Relaxed structures: I41/amd Mo2N(101) on Pca21 ZrO2(210)

3 cells of Mo2N(101) on 1 of ZrO2(210), with [11-1] along [001]; the film is strained by +3.4% and −2.1% in the plane and −1.1% along its normal. The learned potential PET-MAD placed the film on the substrate, for up to three pairs of terminations. DFT then relaxed up to 6 Å on each side of the interface, with the rest of the substrate held and the rest of the film rigid, and the same atoms of each slab alone.

The interface (48 Mo, 24 N, 64 O and 32 Zr atoms), relaxed in r2SCAN+rVV10:
168
Lattice="5.0854 0 0 0 11.4182 0 0 0 46.08" pbc="T T F"
O 1.183 0.812 6.505
O 0.908 6.383 6.522
Zr 0.156 10.696 7.176
Zr 2.077 5.038 7.339
O 1.365 9.082 7.313
O 0.933 3.413 7.492
O 3.963 8.962 7.49
O 3.45 3.358 7.586
O 3.495 0.03 7.897
Zr 2.285 1.734 7.94
Zr 0.126 7.461 8.045
O 3.485 6.183 8.233
Zr 2.652 9.583 8.918
O 0.988 5.552 9.05
O 0.963 10.987 8.994
Zr 4.877 3.674 9.19
O 1.147 2.076 9.629
O 1.335 8.084 9.743
O 3.71 1.989 9.844
O 3.888 8.02 9.941
O 3.226 4.455 10.253
Zr 2.62 6.39 10.281
Zr 5.037 0.492 10.587
O 3.323 10.703 10.554
O 0.657 3.892 11.28
Zr 2.471 2.771 11.355
Zr 0.025 8.291 11.622
O 0.736 10.186 11.626
O 1.272 6.563 11.935
O 1.272 1.2 12.115
O 3.814 6.478 12.098
O 3.814 1.115 12.278
O 3.252 8.909 12.561
Zr 2.551 10.823 12.587
O 3.252 3.834 12.891
Zr 0.008 4.964 12.875
Zr 2.551 7.206 13.676
O 0.709 8.336 13.66
Zr 0.008 1.347 13.964
O 0.709 3.261 13.99
O 1.272 11.055 14.273
O 3.814 10.97 14.437
O 1.272 5.692 14.453
O 3.814 5.607 14.616
O 3.252 1.983 14.899
Zr 2.551 3.897 14.925
O 3.252 8.326 15.229
Zr 0.008 9.456 15.213
Zr 2.551 0.28 16.014
O 0.709 1.41 15.998
Zr 0.008 5.839 16.302
O 0.709 7.753 16.328
O 1.272 4.129 16.611
O 3.814 4.044 16.775
O 1.272 10.184 16.791
O 3.814 10.099 16.955
O 3.252 6.475 17.237
Zr 2.551 8.389 17.264
O 3.252 1.4 17.567
Zr 0.008 2.53 17.551
O 0.709 5.902 18.337
Zr 2.551 4.772 18.352
Zr 0.008 10.331 18.64
O 0.709 0.827 18.666
O 1.272 8.621 18.949
O 1.272 3.258 19.129
O 3.814 8.536 19.113
O 3.804 3.186 19.278
Zr 2.546 1.462 19.569
O 3.281 10.963 19.578
O 3.262 5.861 19.93
Zr 0.001 7.011 19.897
Zr 2.561 9.256 20.712
O 0.777 10.391 20.717
Zr 5.061 3.433 20.962
O 0.719 5.316 21.024
O 1.236 1.759 21.195
O 3.777 1.624 21.364
O 1.26 7.737 21.486
O 3.796 7.62 21.67
O 3.296 4.082 22.032
Zr 2.515 5.962 21.997
Zr 5.048 0.175 22.158
O 3.398 10.321 22.222
Zr 2.473 2.259 22.959
O 0.642 3.367 23.017
Zr 5.043 7.751 23.362
O 1.378 0.632 23.491
O 1.161 6.034 23.674
O 0.954 9.509 23.725
O 3.907 0.937 23.894
O 3.626 6.162 23.936
Zr 2.68 10.594 24.267
Zr 4.836 4.532 24.42
O 3.696 8.851 24.421
O 3.086 3.301 24.636
Mo 2.075 5.926 25.633
Mo 0.17 9.455 25.749
Mo 4.252 1.947 25.854
N 1.908 10.225 26.381
Mo 2.02 3.429 26.455
Mo 0.204 7.188 26.818
Mo 3.608 11.051 26.955
N 3.406 6.454 27.08
N 0.347 2.59 27.412
Mo 2.787 8.485 27.543
Mo 1.23 0.626 27.563
Mo 4.581 4.572 27.562
N 2.821 3.774 28.411
Mo 2.025 5.674 28.469
N 1.155 7.609 28.531
Mo 3.755 1.934 28.567
Mo 0.444 9.559 28.644
N 4.618 11.416 28.642
Mo 1.136 3.009 29.426
Mo 4.507 6.813 29.447
Mo 2.79 10.61 29.482
Mo 3.861 4.239 30.334
Mo 2.21 8.034 30.319
Mo 0.509 0.473 30.365
Mo 3.199 1.656 31.242
Mo 1.504 5.462 31.242
Mo 4.894 9.268 31.242
N 2.102 3.448 31.257
N 0.407 7.254 31.257
N 3.797 11.06 31.257
N 1.488 0.89 32.182
Mo 0.395 2.686 32.203
N 4.878 4.696 32.182
Mo 3.785 6.492 32.203
N 3.183 8.502 32.182
Mo 2.09 10.298 32.203
Mo 4.835 0.119 33.056
Mo 3.14 3.925 33.056
Mo 1.445 7.731 33.056
Mo 2.349 1.271 34.092
Mo 0.654 5.077 34.092
Mo 4.044 8.883 34.092
N 0.618 0.499 34.997
Mo 0.015 2.51 34.95
N 4.008 4.305 34.997
Mo 3.405 6.316 34.95
N 2.313 8.111 34.997
Mo 1.71 10.122 34.95
N 3.359 1.724 35.867
Mo 2.272 3.518 35.934
N 1.664 5.53 35.867
Mo 0.577 7.324 35.934
N 5.054 9.336 35.867
Mo 3.967 11.13 35.934
Mo 1.625 0.943 36.847
Mo 5.016 4.749 36.847
Mo 3.321 8.555 36.847
Mo 4.288 2.15 37.77
Mo 2.592 5.956 37.77
Mo 0.897 9.762 37.77
Mo 1.711 3.268 38.591
Mo 0.016 7.074 38.591
Mo 3.406 10.88 38.591
N 2.663 1.409 38.749
N 0.968 5.215 38.749
N 4.358 9.021 38.749
Mo 0.927 0.639 39.357
Mo 4.318 4.445 39.357
Mo 2.622 8.251 39.357
N 0.072 2.541 39.617
N 3.462 6.347 39.617
N 1.767 10.153 39.617

The strained slab of I41/amd Mo2N(101) alone (48 Mo and 24 N atoms), relaxed in r2SCAN+rVV10:
72
Lattice="5.0854 0 0 0 11.4182 0 0 0 26.88" pbc="T T F"
Mo 3.535 1.86 6.577
Mo 1.859 5.613 6.57
N 2.689 9.455 6.566
Mo 0.778 9.59 6.774
Mo 3.367 11.008 7.541
Mo 1.765 3.334 7.577
N 3.379 6.288 7.596
Mo 0.167 7.115 7.6
N 4.984 2.537 7.673
Mo 2.783 8.283 8.205
Mo 1.064 0.766 8.255
Mo 4.486 4.551 8.261
Mo 0.382 9.552 9.213
Mo 3.735 1.939 9.304
N 2.813 3.774 9.258
Mo 2.085 5.721 9.257
N 1.167 7.577 9.274
N 4.491 11.38 9.252
Mo 1.059 3 10.217
Mo 4.47 6.804 10.207
Mo 2.719 10.606 10.156
Mo 0.436 0.458 11.078
Mo 3.837 4.244 11.08
Mo 2.158 8.06 11.081
Mo 3.139 1.647 11.98
N 2.042 3.439 11.995
Mo 1.444 5.454 11.98
N 0.347 7.245 11.995
Mo 4.834 9.26 11.98
N 3.737 11.051 11.995
N 1.428 0.881 12.92
Mo 0.335 2.677 12.941
N 4.818 4.688 12.92
Mo 3.725 6.483 12.941
N 3.123 8.494 12.92
Mo 2.03 10.289 12.941
Mo 4.775 0.11 13.794
Mo 3.08 3.916 13.794
Mo 1.385 7.722 13.794
Mo 2.289 1.262 14.83
Mo 0.594 5.068 14.83
Mo 3.984 8.874 14.83
N 0.558 0.49 15.735
Mo 5.04 2.501 15.688
N 3.949 4.297 15.735
Mo 3.345 6.307 15.688
N 2.253 8.103 15.735
Mo 1.65 10.113 15.688
N 3.299 1.715 16.605
N 1.604 5.521 16.605
N 4.994 9.327 16.605
Mo 2.212 3.51 16.672
Mo 0.516 7.316 16.672
Mo 3.907 11.122 16.672
Mo 1.565 0.934 17.585
Mo 4.956 4.74 17.585
Mo 3.261 8.546 17.585
Mo 4.228 2.141 18.508
Mo 2.533 5.947 18.508
Mo 0.837 9.753 18.508
Mo 1.651 3.259 19.329
Mo 5.041 7.065 19.329
Mo 3.346 10.871 19.329
N 2.603 1.4 19.487
N 0.908 5.206 19.487
N 4.298 9.012 19.487
Mo 0.867 0.63 20.095
Mo 4.258 4.436 20.095
Mo 2.562 8.242 20.095
N 0.012 2.532 20.355
N 3.402 6.338 20.355
N 1.707 10.144 20.355

The interface (48 Mo, 24 N, 64 O and 32 Zr atoms), relaxed in r2SCAN+rVV10:
168
Lattice="5.0854 0 0 0 11.4182 0 0 0 48" pbc="T T F"
O 1.183 0.812 7.319
O 0.908 6.383 7.336
Zr 0.156 10.696 7.99
O 1.365 9.082 8.127
Zr 2.077 5.038 8.153
O 0.933 3.413 8.306
O 3.963 8.962 8.304
O 3.45 3.358 8.4
O 3.495 0.03 8.711
Zr 2.285 1.734 8.754
Zr 0.126 7.461 8.859
O 3.485 6.183 9.047
Zr 2.652 9.583 9.732
O 0.963 10.987 9.808
O 0.988 5.552 9.863
Zr 4.877 3.674 10.004
O 1.147 2.076 10.443
O 1.335 8.084 10.557
O 3.71 1.989 10.658
O 3.888 8.02 10.755
O 3.226 4.455 11.067
Zr 2.62 6.39 11.095
Zr 5.037 0.492 11.4
O 3.323 10.703 11.368
O 0.657 3.892 12.094
Zr 2.471 2.771 12.169
Zr 0.025 8.291 12.436
O 0.736 10.186 12.44
O 1.272 6.563 12.749
O 1.272 1.2 12.929
O 3.814 6.478 12.912
O 3.814 1.115 13.092
O 3.252 8.909 13.375
Zr 2.551 10.823 13.401
O 3.252 3.834 13.705
Zr 0.008 4.964 13.689
Zr 2.551 7.206 14.49
O 0.709 8.336 14.474
Zr 0.008 1.347 14.778
O 0.709 3.261 14.804
O 1.272 11.055 15.087
O 1.272 5.692 15.267
O 3.814 10.97 15.25
O 3.814 5.607 15.43
O 3.252 1.983 15.713
Zr 2.551 3.897 15.739
O 3.252 8.326 16.043
Zr 0.008 9.456 16.027
Zr 2.551 0.28 16.828
O 0.709 1.41 16.812
Zr 0.008 5.839 17.116
O 0.709 7.753 17.142
O 1.272 4.129 17.425
O 3.814 4.044 17.589
O 1.272 10.184 17.605
O 3.814 10.099 17.768
O 3.252 6.475 18.051
Zr 2.551 8.389 18.077
O 3.252 1.4 18.381
Zr 0.008 2.53 18.365
Zr 2.551 4.772 19.166
O 0.709 5.902 19.151
O 0.709 0.827 19.48
Zr 0.008 10.331 19.454
O 1.272 8.621 19.763
O 1.272 3.258 19.943
O 3.814 8.536 19.927
O 3.809 3.16 20.146
Zr 2.55 1.455 20.428
O 3.262 10.972 20.381
Zr 5.066 7.007 20.695
O 3.241 5.834 20.758
Zr 2.547 9.284 21.496
O 0.726 10.417 21.502
Zr 0.029 3.359 21.803
O 0.692 5.274 21.788
O 1.316 1.726 22.108
O 1.244 7.754 22.241
O 3.83 1.621 22.326
O 3.791 7.72 22.378
Zr 2.45 6.031 22.775
O 3.288 10.407 23.038
Zr 0.024 0.087 23.083
O 3.445 4.076 23.052
O 0.816 3.451 23.852
Zr 2.577 2.281 23.957
Zr 4.988 7.891 24.092
O 0.699 9.77 24.256
O 1.042 6.197 24.358
O 3.628 6.225 24.397
O 1.354 0.765 24.499
O 3.887 0.801 24.899
Zr 4.722 4.713 24.891
O 3.204 8.561 24.971
Zr 2.564 10.515 25.056
O 3.196 3.506 25.769
Mo 4.975 0.638 26.83
N 0.67 2.561 26.798
N 2.306 6.35 26.904
Mo 3.365 8.049 26.905
N 3.8 10.235 26.883
Mo 1.657 4.418 26.978
Mo 4.103 3.306 27.736
Mo 0.546 7.119 27.771
Mo 2.11 10.979 27.905
Mo 4.972 9.691 28.435
Mo 1.614 2.084 28.608
Mo 3.282 5.925 28.717
Mo 4.318 0.89 29.334
Mo 0.902 4.699 29.414
Mo 2.515 8.547 29.518
N 4.966 2.875 29.586
N 1.512 6.691 29.594
N 3.361 10.476 29.554
N 2.653 1.658 30.472
N 4.31 5.464 30.509
N 0.77 9.324 30.507
Mo 3.259 3.65 30.583
Mo 4.925 7.478 30.597
Mo 1.623 11.219 30.612
Mo 0.895 2.434 31.367
Mo 2.553 6.277 31.388
Mo 4.141 10.086 31.468
Mo 3.443 1.284 32.393
Mo 0.053 5.09 32.393
Mo 1.748 8.896 32.393
Mo 1.109 0.045 33.251
N 1.707 2.06 33.266
Mo 2.804 3.851 33.251
N 3.402 5.866 33.266
Mo 4.499 7.657 33.251
N 0.012 9.672 33.266
N 4.483 0.811 34.191
Mo 0 2.822 34.212
N 1.093 4.617 34.191
Mo 1.695 6.628 34.212
N 2.788 8.423 34.191
Mo 3.39 10.434 34.212
Mo 2.745 1.583 35.065
Mo 4.44 5.389 35.065
Mo 1.05 9.195 35.065
Mo 0.121 0.484 36.106
Mo 1.817 4.29 36.106
Mo 3.512 8.096 36.106
Mo 4.538 3.068 36.89
Mo 1.147 6.874 36.89
Mo 2.843 10.68 36.89
N 3.473 1.261 36.992
N 0.082 5.067 36.992
N 1.777 8.873 36.992
N 1.153 0.025 37.896
N 2.848 3.832 37.896
N 4.543 7.638 37.896
Mo 1.798 2.018 38.02
Mo 3.493 5.824 38.02
Mo 0.103 9.63 38.02
Mo 4.467 0.814 38.826
Mo 1.077 4.62 38.826
Mo 2.772 8.426 38.826
Mo 3.789 3.403 39.68
Mo 0.398 7.209 39.68
Mo 2.094 11.015 39.68
Mo 1.044 2.354 40.452
Mo 2.74 6.16 40.452
Mo 4.435 9.966 40.452
N 0.478 0.323 40.648
N 2.174 4.129 40.648
N 3.869 7.935 40.648

The strained slab of I41/amd Mo2N(101) alone (48 Mo and 24 N atoms), relaxed in r2SCAN+rVV10:
72
Lattice="5.0854 0 0 0 11.4182 0 0 0 26.88" pbc="T T F"
N 0.443 2.67 6.494
N 2.138 6.476 6.494
N 3.833 10.282 6.494
Mo 4.838 0.698 6.7
Mo 1.447 4.504 6.7
Mo 3.142 8.31 6.7
Mo 3.929 3.398 7.523
Mo 0.538 7.204 7.523
Mo 2.234 11.01 7.523
Mo 1.549 2.182 8.248
Mo 3.245 5.988 8.247
Mo 4.939 9.794 8.248
Mo 4.189 0.997 9.057
Mo 0.799 4.803 9.056
Mo 2.494 8.609 9.056
N 4.879 2.97 9.277
N 1.489 6.776 9.277
N 3.184 10.582 9.278
N 2.497 1.758 10.174
N 4.192 5.565 10.174
N 0.802 9.371 10.174
Mo 3.157 3.747 10.306
Mo 4.852 7.553 10.305
Mo 1.461 11.36 10.306
Mo 0.759 2.539 11.1
Mo 2.455 6.345 11.1
Mo 4.15 10.151 11.1
Mo 3.288 1.407 12.107
Mo 4.984 5.213 12.107
Mo 1.593 9.02 12.107
Mo 0.954 0.168 12.964
N 1.552 2.183 12.98
Mo 2.649 3.975 12.964
N 3.248 5.989 12.98
Mo 4.344 7.781 12.964
N 4.943 9.795 12.98
N 4.329 0.934 13.905
Mo 4.931 2.945 13.925
N 0.939 4.741 13.905
Mo 1.54 6.751 13.925
N 2.634 8.547 13.905
Mo 3.235 10.557 13.925
Mo 2.59 1.706 14.779
Mo 4.285 5.512 14.779
Mo 0.895 9.318 14.779
Mo 5.052 0.608 15.82
Mo 1.662 4.414 15.82
Mo 3.357 8.22 15.82
Mo 4.383 3.191 16.604
Mo 0.993 6.997 16.604
Mo 2.688 10.803 16.604
N 3.318 1.384 16.706
N 5.013 5.19 16.706
N 1.623 8.996 16.706
N 0.999 0.149 17.61
N 2.694 3.955 17.61
N 4.389 7.761 17.61
Mo 1.643 2.141 17.734
Mo 3.338 5.947 17.734
Mo 5.034 9.753 17.734
Mo 4.312 0.938 18.54
Mo 0.922 4.744 18.54
Mo 2.617 8.55 18.54
Mo 3.634 3.527 19.393
Mo 0.244 7.333 19.393
Mo 1.939 11.139 19.393
Mo 0.89 2.477 20.166
Mo 2.585 6.283 20.166
Mo 4.28 10.089 20.166
N 0.324 0.447 20.362
N 2.019 4.252 20.362
N 3.714 8.059 20.362

The interface (48 Mo, 24 N, 64 O and 32 Zr atoms), relaxed in r2SCAN+rVV10:
168
Lattice="5.0854 0 0 0 11.4182 0 0 0 48" pbc="T T F"
O 1.183 0.812 7.447
O 0.908 6.383 7.464
Zr 0.156 10.696 8.118
Zr 2.077 5.038 8.281
O 1.365 9.082 8.255
O 0.933 3.413 8.434
O 3.963 8.962 8.432
O 3.45 3.358 8.528
O 3.495 0.03 8.84
Zr 2.285 1.734 8.882
Zr 0.126 7.461 8.987
O 3.485 6.183 9.175
Zr 2.652 9.583 9.86
O 0.963 10.987 9.936
O 0.988 5.552 9.992
Zr 4.877 3.674 10.133
O 1.147 2.076 10.571
O 1.335 8.084 10.685
O 3.71 1.989 10.786
O 3.888 8.02 10.883
O 3.226 4.455 11.195
Zr 2.62 6.39 11.223
Zr 5.037 0.492 11.529
O 3.323 10.703 11.497
O 0.657 3.892 12.222
Zr 2.471 2.771 12.297
Zr 0.025 8.291 12.564
O 0.736 10.186 12.568
O 1.272 6.563 12.877
O 3.814 6.478 13.041
O 1.272 1.2 13.057
O 3.814 1.115 13.22
O 3.252 8.909 13.503
Zr 2.551 10.823 13.529
O 3.252 3.834 13.833
Zr 0.008 4.964 13.817
Zr 2.551 7.206 14.618
O 0.709 8.336 14.602
Zr 0.008 1.347 14.906
O 0.709 3.261 14.932
O 1.272 11.055 15.215
O 1.272 5.692 15.395
O 3.814 10.97 15.379
O 3.814 5.607 15.559
O 3.252 1.983 15.841
Zr 2.551 3.897 15.868
O 3.252 8.326 16.171
Zr 0.008 9.456 16.155
O 0.709 1.41 16.941
Zr 2.551 0.28 16.957
Zr 0.008 5.839 17.244
O 0.709 7.753 17.271
O 1.272 4.129 17.553
O 3.814 4.044 17.717
O 1.272 10.184 17.733
O 3.814 10.099 17.897
O 3.252 6.475 18.18
Zr 2.551 8.389 18.206
O 3.252 1.4 18.509
Zr 0.008 2.53 18.493
Zr 2.551 4.772 19.295
O 0.709 5.902 19.279
O 0.709 0.827 19.609
Zr 0.008 10.331 19.582
O 1.272 8.621 19.891
O 1.272 3.258 20.071
O 3.814 8.536 20.055
O 3.807 3.16 20.261
O 3.251 10.967 20.499
Zr 2.555 1.451 20.555
Zr 5.066 7.001 20.828
O 3.24 5.844 20.879
Zr 2.539 9.273 21.609
O 0.717 10.419 21.635
Zr 0.022 3.362 21.919
O 0.684 5.275 21.926
O 1.327 1.694 22.267
O 3.839 1.614 22.431
O 1.242 7.756 22.36
O 3.785 7.741 22.505
Zr 2.471 6.033 22.912
O 3.407 4.049 23.126
Zr 0.048 0.108 23.222
O 3.287 10.435 23.156
O 0.8 3.427 23.94
Zr 2.583 2.303 24.075
Zr 4.991 7.884 24.221
O 0.7 9.78 24.385
O 1.103 6.238 24.486
O 3.714 6.183 24.485
O 1.319 0.752 24.757
O 3.868 0.84 24.977
Zr 4.835 4.701 25.05
O 3.129 8.524 25.058
Zr 2.609 10.471 25.117
O 3.269 3.556 25.85
Mo 5.043 0.761 26.828
N 0.853 2.625 26.779
N 2.537 6.345 26.933
N 4.065 10.221 26.89
Mo 1.765 4.459 27.07
Mo 3.422 8.168 27.071
N 5.054 5.217 27.649
N 1.563 9.074 27.738
N 3.328 1.387 27.839
Mo 4.276 3.221 27.849
Mo 0.816 7.173 27.832
Mo 2.399 10.959 27.984
Mo 1.596 2.189 28.696
Mo 3.468 5.942 28.71
Mo 4.987 9.863 28.652
Mo 4.397 0.96 29.583
Mo 0.899 4.749 29.648
Mo 2.614 8.581 29.646
N 2.639 1.738 30.526
Mo 0.291 7.35 30.509
Mo 1.964 11.157 30.519
Mo 3.713 3.515 30.557
N 4.288 5.541 30.602
N 0.88 9.351 30.569
N 1.97 4.321 31.448
N 0.283 0.501 31.506
Mo 0.917 2.506 31.498
Mo 2.558 6.332 31.515
N 3.668 8.115 31.466
Mo 4.267 10.128 31.494
Mo 3.601 1.289 32.358
Mo 0.21 5.095 32.358
Mo 1.906 8.901 32.358
Mo 1.114 0.137 33.394
Mo 2.809 3.943 33.394
Mo 4.505 7.749 33.394
N 4.464 0.912 34.267
Mo 0.475 2.704 34.252
N 1.073 4.718 34.267
Mo 2.17 6.51 34.252
N 2.769 8.524 34.267
Mo 3.865 10.316 34.252
Mo 2.756 1.675 35.213
N 3.85 3.47 35.192
Mo 4.452 5.481 35.213
N 0.46 7.276 35.192
Mo 1.061 9.287 35.213
N 2.155 11.082 35.192
Mo 0.348 0.474 36.129
Mo 2.043 4.28 36.129
Mo 3.739 8.086 36.129
Mo 4.807 3.037 36.972
Mo 1.417 6.843 36.972
Mo 3.112 10.649 36.972
N 1.392 0.005 37.9
Mo 2.139 1.954 37.891
N 3.087 3.811 37.9
Mo 3.834 5.76 37.891
N 4.783 7.617 37.9
Mo 0.444 9.566 37.891
Mo 4.76 0.778 38.91
Mo 1.369 4.584 38.91
Mo 3.065 8.39 38.91
N 0.778 2.563 39.452
N 2.473 6.369 39.452
N 4.168 10.175 39.452
Mo 4.041 3.388 39.587
Mo 0.651 7.194 39.587
Mo 2.346 11 39.587
Mo 2.24 1.909 40.569
Mo 3.936 5.715 40.569
Mo 0.545 9.521 40.569

The strained slab of I41/amd Mo2N(101) alone (48 Mo and 24 N atoms), relaxed in r2SCAN+rVV10:
72
Lattice="5.0854 0 0 0 11.4182 0 0 0 26.88" pbc="T T F"
N 0.657 2.712 6.571
N 2.352 6.518 6.571
N 4.047 10.324 6.571
Mo 4.878 0.822 6.812
Mo 1.488 4.628 6.812
Mo 3.183 8.434 6.812
N 3.138 1.591 7.5
N 4.833 5.397 7.5
N 1.443 9.203 7.5
Mo 4.079 3.456 7.605
Mo 0.689 7.262 7.605
Mo 2.384 11.068 7.605
Mo 1.469 2.342 8.429
Mo 3.164 6.148 8.429
Mo 4.86 9.954 8.429
Mo 4.193 1.12 9.371
Mo 0.803 4.926 9.371
Mo 2.498 8.732 9.371
N 2.462 1.898 10.286
Mo 3.554 3.689 10.264
N 4.157 5.704 10.286
Mo 0.164 7.495 10.264
N 0.767 9.51 10.286
Mo 1.859 11.301 10.264
N 0.138 0.661 11.212
Mo 0.742 2.671 11.231
N 1.833 4.467 11.212
Mo 2.437 6.477 11.231
N 3.528 8.273 11.212
Mo 4.133 10.283 11.231
Mo 3.453 1.445 12.096
Mo 0.063 5.251 12.096
Mo 1.758 9.057 12.096
Mo 0.967 0.292 13.132
Mo 2.662 4.098 13.132
Mo 4.357 7.904 13.132
N 4.316 1.068 14.006
Mo 0.328 2.859 13.99
N 0.926 4.874 14.006
Mo 2.023 6.665 13.99
N 2.621 8.68 14.006
Mo 3.718 10.472 13.99
N 3.702 3.625 14.931
N 0.312 7.431 14.931
N 2.007 11.238 14.931
Mo 2.609 1.83 14.951
Mo 4.304 5.636 14.951
Mo 0.914 9.442 14.951
Mo 0.201 0.63 15.868
Mo 1.896 4.436 15.868
Mo 3.591 8.242 15.868
Mo 4.66 3.193 16.711
Mo 1.27 6.999 16.711
Mo 2.965 10.805 16.711
N 1.245 0.161 17.638
Mo 1.992 2.11 17.63
N 2.94 3.967 17.638
Mo 3.687 5.916 17.63
N 4.635 7.773 17.638
Mo 0.297 9.722 17.63
Mo 4.612 0.934 18.649
Mo 1.222 4.74 18.649
Mo 2.917 8.546 18.649
N 0.631 2.719 19.19
N 2.326 6.525 19.19
N 4.021 10.331 19.19
Mo 3.894 3.544 19.325
Mo 0.503 7.35 19.325
Mo 2.199 11.156 19.325
Mo 2.093 2.064 20.307
Mo 3.788 5.87 20.307
Mo 0.398 9.677 20.307
